Relaxed point defects in BPd9 (P-31m)

Each is one defect in a periodic cell, named by the atoms that it adds and removes. Nearby atoms may have rearranged, and its site needn't be the most stable one. Unless it was free, the lattice is the bulk crystal's, which may come from another functional.

One interstitial H atom (BHPd9), relaxed in PBEsol with the lattice free:
11
Lattice="-2.4184 -4.2194 -0.0068 -4.8633 0.0153 0.0068 0.0096 -0.0166 -6.9048" pbc="T T T"
Pd -3.255 -2.817 -5.719
Pd -0.836 -1.472 -5.71
Pd -3.212 -0.021 -5.703
H -4.096 -1.361 -4.272
Pd -2.449 -4.214 -3.425
Pd -4.879 -2.834 -3.434
Pd -2.429 -1.42 -3.434
Pd -1.604 -2.783 -1.187
Pd -4.043 -1.453 -1.179
Pd -1.692 -0.01 -1.181
B -0.016 -0.019 -0.017
